Relaxed point defects in Cu7Si (Fm-3m)

Each is one defect in a periodic cell, named by the atoms that it adds and removes. Nearby atoms may have rearranged, and its site needn't be the most stable one. Unless it was free, the lattice is the bulk crystal's, which may come from another functional.

One interstitial H atom (Cu56HSi8), relaxed in r2SCAN with the lattice free:
65
Lattice="7.1796 0 -7.1796 -7.1796 -7.1796 0 0 7.1796 -7.1796" pbc="T T T"
Si -0.002 0.01 -10.786
Cu 1.793 1.802 -10.787
Si 3.613 3.575 -10.808
Cu 5.386 5.395 -10.787
Cu -3.55 -1.786 -8.989
Cu -0.001 -1.786 -8.989
Cu -1.794 0.011 -8.991
Cu 1.794 0.009 -8.989
Cu -0.003 1.802 -8.991
Cu 3.592 1.802 -8.988
Cu 1.794 3.558 -8.989
Cu 5.386 3.596 -8.988
H 1.794 5.393 -8.989
Si -0.002 -3.582 -7.193
Cu -5.385 -1.786 -7.154
Cu -1.794 -1.787 -7.192
Cu 1.794 -1.786 -7.194
Si -3.567 0.032 -7.171
Cu 0 0.009 -7.195
Si 3.591 0.01 -7.193
Cu 7.174 0.014 -7.189
Cu -1.795 1.804 -7.195
Cu 1.796 1.802 -7.192
Cu 5.384 1.804 -7.193
Si -0.024 3.575 -7.171
Cu 3.595 3.593 -7.189
Cu -0.002 -5.376 -5.399
Cu -1.795 -3.582 -5.399
Cu 1.793 -3.583 -5.401
Cu -3.588 -1.787 -5.398
Cu -0.003 -1.787 -5.401
Cu 3.592 -1.785 -5.401
Cu -5.386 0.011 -5.398
Cu -1.795 0.008 -5.399
Cu 1.796 0.011 -5.401
Cu 5.384 0.01 -5.399
Cu -3.591 1.804 -5.399
Cu 0 1.804 -5.399
Cu 3.59 1.804 -5.399
Cu -1.795 3.599 -5.399
Cu 1.796 3.596 -5.398
Cu -0.003 5.395 -5.398
Cu -1.795 -5.376 -3.606
Si -3.589 -3.582 -3.606
Cu -0.006 -3.587 -3.61
Cu -5.385 -1.786 -3.605
Cu -1.797 -1.787 -3.607
Cu 1.794 -1.786 -3.645
Cu -3.59 0.009 -3.604
Si -0.024 0.032 -3.628
Cu 3.595 0.014 -3.61
Cu -1.795 1.804 -3.604
Cu 1.796 1.805 -3.607
Cu 0 3.599 -3.604
Cu -5.385 -7.131 -1.81
Cu -3.588 -5.374 -1.811
Cu -5.385 -3.581 -1.81
Cu -1.797 -3.583 -1.811
Cu -3.59 -1.786 -1.81
Cu -0.041 -1.786 -1.81
Cu -1.797 0.011 -1.808
Cu -0.003 1.805 -1.808
Cu -5.386 -5.374 -0.012
Cu -3.59 -3.581 -0.015
Cu -1.797 -1.785 -0.012

One interstitial He atom (Cu56HeSi8), relaxed in r2SCAN with the lattice free:
65
Lattice="7.2042 0 -7.2042 -7.2042 -7.2042 0 -0.0009 7.2051 -7.2051" pbc="T T T"
Cu 1.79 0.056 -12.586
Cu 7.157 5.422 -12.586
Cu 1.79 1.774 -10.868
Cu 5.439 5.422 -10.868
Si -0.013 0.021 -10.833
Si 3.601 3.612 -10.829
Cu -3.457 -1.603 -9.21
Cu 1.611 3.465 -9.21
Cu 1.796 -3.584 -9.025
Cu -0.007 -1.786 -9.026
Cu 3.592 -1.787 -9.025
Cu 1.795 0.016 -9.026
Cu -1.765 0.056 -9.03
Cu -0.047 1.774 -9.03
Cu 3.586 1.826 -9.03
Cu 5.386 3.627 -9.03
He 2.749 4.464 -8.072
Cu 1.795 -5.385 -7.227
Si -0.011 -3.582 -7.23
Cu 3.591 -3.583 -7.23
Cu -1.818 -1.782 -7.235
Cu 1.796 -1.787 -7.229
Cu 5.393 -1.786 -7.227
Si -3.604 0.017 -7.22
Cu -0.004 0.012 -7.218
Si 3.59 0.02 -7.23
Cu 7.147 0.066 -7.237
Cu -1.811 1.819 -7.219
Cu 1.79 1.826 -7.235
Cu 5.434 1.779 -7.243
Si -0.008 3.612 -7.22
Cu -5.593 -1.603 -7.073
Cu -3.43 -3.766 -7.046
Cu -0.01 -5.38 -5.432
Cu -1.771 -3.57 -5.387
Cu 1.795 -3.586 -5.428
Cu -3.618 -1.782 -5.434
Cu -0.001 -1.772 -5.432
Cu 3.594 -1.786 -5.428
Cu -1.805 0.014 -5.421
Cu 1.78 0.009 -5.432
Cu 5.389 0.018 -5.432
Cu -3.602 1.819 -5.427
Cu -0.006 1.813 -5.421
Cu 3.578 1.779 -5.387
Cu -1.811 3.611 -5.427
Cu 1.79 3.627 -5.434
Cu -0.057 -3.575 -3.674
Cu 3.583 0.066 -3.674
Cu -1.815 -5.38 -3.626
Si -3.614 -3.582 -3.628
Cu -5.409 -1.786 -3.624
Cu -1.816 -1.772 -3.617
Cu 1.801 -1.793 -3.617
Cu -3.601 0.012 -3.621
Si 0.002 0.007 -3.615
Cu -1.805 1.813 -3.622
Cu 1.78 1.824 -3.617
Cu -0.004 3.61 -3.621
Cu -3.61 -5.385 -1.822
Cu -1.811 -3.586 -1.822
Cu -0.001 -1.793 -1.815
Cu -1.816 0.009 -1.836
Cu 1.801 0.009 -1.815
Cu -0.001 1.824 -1.836

One interstitial B atom (BCu56Si8), relaxed in r2SCAN with the lattice free:
65
Lattice="7.1365 0 -7.3423 -7.1365 -7.1365 0 -7.1365 7.1365 0" pbc="T T T"
Si -3.566 0 -6.869
Cu -3.566 -5.363 -5.494
Cu 0.001 -5.334 -5.548
Cu -1.762 -3.571 -5.548
Cu 1.767 -3.567 -5.548
Cu -3.566 -1.854 -5.452
Cu 0.005 -1.804 -5.548
Cu -8.928 0 -5.494
Cu -5.419 0 -5.452
Cu -1.712 0 -5.452
Cu 1.796 0 -5.494
Cu 0.005 1.803 -5.548
Cu -3.566 1.853 -5.452
Cu -1.762 3.57 -5.548
Cu 1.767 3.566 -5.548
Cu 0.001 5.333 -5.548
Cu -3.566 5.362 -5.494
Cu -1.757 -5.328 -3.707
Cu 0.003 -3.569 -3.686
Si -3.566 -3.546 -3.721
Cu -5.362 -1.797 -3.667
Cu -1.769 -1.797 -3.667
Cu 1.762 -1.809 -3.707
Si -7.112 0 -3.721
Cu -3.566 0 -3.665
Si -0.02 0 -3.721
Cu -5.362 1.796 -3.667
Cu -1.769 1.796 -3.667
Cu 1.762 1.809 -3.707
Si -3.566 3.546 -3.721
Cu 0.003 3.568 -3.686
Cu -1.757 5.327 -3.707
Cu -10.702 0 -3.607
Cu -3.566 -5.189 -1.952
Cu -8.754 0 -1.952
Cu 1.623 0 -1.952
Cu -3.566 5.188 -1.952
Cu -3.566 -1.788 -1.852
Cu -5.353 0 -1.852
Cu -1.778 0 -1.852
Cu -3.566 1.787 -1.852
Cu -7.151 -5.329 -1.822
Cu -8.894 -3.586 -1.822
Cu -5.374 -3.551 -1.822
Cu -7.117 -1.808 -1.822
Cu -7.117 1.807 -1.822
Cu -8.894 3.585 -1.822
Cu -5.374 3.551 -1.822
Cu -7.151 5.328 -1.822
B -10.702 0 -1.489
Si -7.134 -3.569 -0.018
Cu -3.566 -3.558 0
Cu -5.327 -1.762 -0.006
Cu -1.804 -1.762 -0.006
Cu -12.44 -1.738 -0.036
Cu -8.964 -1.738 -0.036
Cu -7.123 0 0
Si -3.566 0 -0.015
Cu -0.008 0 0
Cu -12.44 1.738 -0.036
Cu -8.964 1.738 -0.036
Cu -5.327 1.761 -0.006
Cu -1.804 1.761 -0.006
Si -7.134 3.568 -0.018
Cu -3.566 3.557 0

One interstitial N atom (Cu56NSi8), relaxed in r2SCAN with the lattice free:
65
Lattice="-7.2414 0 7.1157 0 7.2414 7.1157 0 7.2414 -7.1157" pbc="T T T"
Cu -0.007 7.232 -7.098
Cu -1.798 5.44 -3.551
Cu -1.798 9.023 -3.551
Cu -0.007 3.621 -3.544
Cu -3.617 7.232 -3.544
Si -0.007 7.232 -3.546
Cu -0.007 10.842 -3.544
Cu -0.007 5.434 -1.757
Cu -1.804 7.232 -1.757
Cu -0.007 9.029 -1.757
Cu -3.611 9.057 -1.779
Cu -1.832 10.837 -1.779
Cu -0.007 1.924 -1.686
Cu -5.315 7.232 -1.686
Cu -0.007 12.54 -1.686
Cu -1.839 1.823 0.031
Si -0.007 3.618 0.014
Cu -5.416 5.399 0.031
Cu -1.818 5.42 0.011
Si -3.621 7.232 0.014
Cu -0.007 7.232 0.034
Cu -1.818 9.044 0.011
Cu -5.416 9.064 0.031
Si -0.007 10.846 0.014
Cu -3.627 10.852 0.009
Cu -1.839 12.641 0.031
Cu -3.615 1.811 1.798
Cu -0.007 1.797 1.774
Cu -5.428 3.623 1.798
Cu -1.827 3.599 1.798
Cu -3.639 5.411 1.798
Cu -0.007 5.362 1.775
Cu -5.441 7.232 1.774
Cu -1.876 7.232 1.775
Cu -3.639 9.052 1.798
Cu -0.007 9.101 1.775
Cu -5.428 10.84 1.798
Cu -1.827 10.865 1.798
Cu -3.615 12.653 1.798
Cu -0.007 12.666 1.774
Si -0.007 7.232 3.208
Cu -5.418 1.821 3.55
Si -3.627 3.611 3.579
Cu -5.457 5.44 3.565
Cu -1.837 5.401 3.55
Cu -3.638 7.232 3.572
Cu -5.457 9.023 3.565
Cu -1.837 9.062 3.55
Si -3.627 10.852 3.579
Cu -5.418 12.643 3.55
N -0.007 7.232 4.939
Cu -5.422 3.627 5.337
Cu -3.643 5.406 5.337
Cu -3.643 9.057 5.337
Cu -5.422 10.837 5.337
Cu -1.832 10.868 5.337
Cu -3.611 12.648 5.337
Cu -5.451 7.232 5.358
Cu -1.94 7.232 5.43
Cu -5.436 5.42 7.127
Si -3.634 7.232 7.13
Cu -5.436 9.044 7.127
Cu -3.627 10.852 7.125
Cu -5.379 7.232 8.89
Cu -1.814 7.232 8.889

One interstitial O atom (Cu56OSi8), relaxed in r2SCAN with the lattice free:
65
Lattice="7.1857 0 -7.2483 -7.1857 -7.1857 0 -7.1857 7.1857 0" pbc="T T T"
Cu 1.774 -5.364 -7.225
Cu -1.768 -1.822 -7.225
Cu -1.768 1.821 -7.225
Cu 1.774 5.364 -7.225
Si -3.59 0 -6.787
Cu 3.595 -1.813 -5.464
Cu 1.783 0 -5.464
Cu 5.408 0 -5.464
Cu 3.595 1.813 -5.464
Cu -0.012 -5.378 -5.449
Cu -1.782 -3.608 -5.449
Cu 1.787 -3.578 -5.449
Cu -3.59 -1.872 -5.415
Cu 0.017 -1.809 -5.449
Cu -5.462 0 -5.415
Cu -1.719 0 -5.415
Cu 0.017 1.808 -5.449
Cu -3.59 1.871 -5.415
Cu -1.782 3.607 -5.449
Cu 1.787 3.578 -5.449
Cu -0.012 5.377 -5.449
Cu 3.595 0 -3.757
Cu -1.783 -5.379 -3.665
Cu 1.789 -1.807 -3.665
Cu -3.59 0 -3.656
Cu 1.789 1.806 -3.665
Cu -1.783 5.379 -3.665
Si -3.59 -3.581 -3.636
Cu 0.003 -3.593 -3.633
Cu -5.391 -1.802 -3.625
Cu -1.789 -1.802 -3.625
Si -7.171 0 -3.636
Si -0.009 0 -3.636
Cu -5.391 1.801 -3.625
Cu -1.789 1.801 -3.625
Si -3.59 3.581 -3.636
Cu 0.003 3.592 -3.633
Cu -3.59 -5.249 -1.946
Cu -8.838 0 -1.946
Cu 1.658 0 -1.946
Cu -3.59 5.248 -1.946
Cu -7.191 -5.369 -1.812
Cu -8.959 -3.602 -1.812
Cu -5.407 -3.585 -1.812
Cu -7.175 -1.818 -1.812
Cu -3.59 -1.789 -1.826
Cu -5.379 0 -1.826
Cu -1.801 0 -1.826
Cu -7.175 1.817 -1.812
Cu -3.59 1.788 -1.826
Cu -8.959 3.601 -1.812
Cu -5.407 3.584 -1.812
Cu -7.191 5.368 -1.812
O -10.776 0 -1.215
Si -7.183 -3.593 -0.021
Cu -3.59 -3.604 -0.027
Cu -5.378 -1.788 -0.011
Cu -1.802 -1.788 -0.011
Cu -7.194 0 -0.027
Si -3.59 0 -0.01
Cu 0.013 0 -0.027
Cu -5.378 1.787 -0.011
Cu -1.802 1.787 -0.011
Si -7.183 3.592 -0.021
Cu -3.59 3.603 -0.027

One interstitial F atom (Cu56FSi8), relaxed in r2SCAN with the lattice free:
65
Lattice="-7.2107 0 7.2415 0 7.2107 7.2415 0 7.2107 -7.2415" pbc="T T T"
Cu -1.591 7.21 -1.97
Cu -0.009 1.834 -1.806
Cu -1.768 3.594 -1.806
Cu -1.768 10.827 -1.806
Cu -0.009 12.586 -1.806
F -3.603 7.21 -1.057
Cu -1.782 5.389 0.022
Cu -0.001 7.21 -0.034
Cu -1.782 9.031 0.022
Si -3.603 7.21 0.654
Cu -0.023 1.822 1.79
Cu -1.781 3.579 1.79
Cu -3.603 5.281 1.844
Cu -5.532 7.21 1.844
Cu -1.674 7.21 1.844
Cu -3.603 9.139 1.844
Cu -1.781 10.842 1.79
Cu -0.023 12.599 1.79
Cu -1.794 1.808 3.584
Si -3.603 3.629 3.584
Cu -5.419 5.394 3.616
Cu -1.786 5.394 3.616
Si -7.184 7.21 3.584
Cu -3.603 7.21 3.558
Si -0.021 7.21 3.584
Cu -5.419 9.027 3.616
Cu -1.786 9.027 3.616
Si -3.603 10.792 3.584
Cu -1.794 12.613 3.584
Cu -3.603 2.012 5.271
Cu -3.603 12.409 5.271
Cu -5.437 3.616 5.435
Cu -7.197 5.376 5.435
Cu -3.603 5.41 5.4
Cu -5.403 7.21 5.4
Cu -1.803 7.21 5.4
Cu -7.197 9.045 5.435
Cu -3.603 9.01 5.4
Cu -5.437 10.804 5.435
Si -7.208 3.605 7.223
Cu -3.603 3.601 7.208
Cu -5.388 5.426 7.221
Cu -1.818 5.426 7.221
Si -3.603 7.21 7.208
Cu -5.388 8.995 7.221
Cu -1.818 8.995 7.221
Si -7.208 10.816 7.223
Cu -3.603 10.82 7.208
Cu -5.424 1.821 7.264
Cu -5.424 12.6 7.264
Cu -5.425 3.631 9.031
Cu -7.182 5.388 9.031
Cu -3.603 5.399 9.022
Cu -5.414 7.21 9.022
Cu -1.791 7.21 9.022
Cu -7.182 9.032 9.031
Cu -3.603 9.022 9.022
Cu -5.425 10.79 9.031
Cu -7.208 3.605 10.849
Cu -5.411 5.402 10.826
Cu -3.603 7.21 10.769
Cu -5.411 9.019 10.826
Cu -7.208 10.816 10.849
Cu -5.615 7.21 12.513
Cu -7.204 7.21 14.449
